Relaxed surfaces of STl2 (P-3m1)

Miller indices refer to the conventional cell with roughly a = 4.0 Å, c = 6.0 Å. A slab's termination, or an adsorbate's site, needn't be the most stable one. Unless it was free, the lattice is the bulk crystal's, which may come from another functional.

A (0001) slab (3 S and 6 Tl atoms), relaxed in r2SCAN+rVV10:
9
Lattice="4.1764 0 0 -2.0882 3.6169 0 0 0 29.5922" pbc="T T F"
Tl 2.088 1.206 7.141
S 0 0 8.812
Tl 0 2.411 10.451
Tl 2.088 1.206 13.156
S 0 0 14.796
Tl 0 2.411 16.437
Tl 2.088 1.206 19.141
S 0 0 20.78
Tl 0 2.411 22.451

A (01-13) slab (9 S and 18 Tl atoms), relaxed in r2SCAN+rVV10:
27
Lattice="4.1764 0 0 -2.0882 12.3789 0 0 0 30.0377" pbc="T T F"
Tl 2.088 1.614 7.249
S 2.088 12.365 8.561
Tl 0 5.274 8.866
Tl 0 10.588 9.217
S 2.088 3.387 9.558
Tl 2.088 7.917 10.476
Tl 0 1.71 10.783
S 0 6.249 11.708
Tl 2.088 4.354 12.34
Tl 0 11.615 12.324
S 2.088 9.637 12.796
Tl 0 7.897 14.016
Tl 0 2.288 14.432
S 2.088 0.302 15.019
Tl 2.088 10.695 15.606
Tl 2.088 5.087 16.022
S 0 3.346 17.242
Tl 2.088 1.369 17.714
Tl 0 8.629 17.698
S 2.088 6.734 18.33
Tl 2.088 11.274 19.255
Tl 0 5.066 19.561
S 0 9.597 20.48
Tl 2.088 2.396 20.821
Tl 2.088 7.71 21.172
S 0 0.619 21.477
Tl 0 11.37 22.788
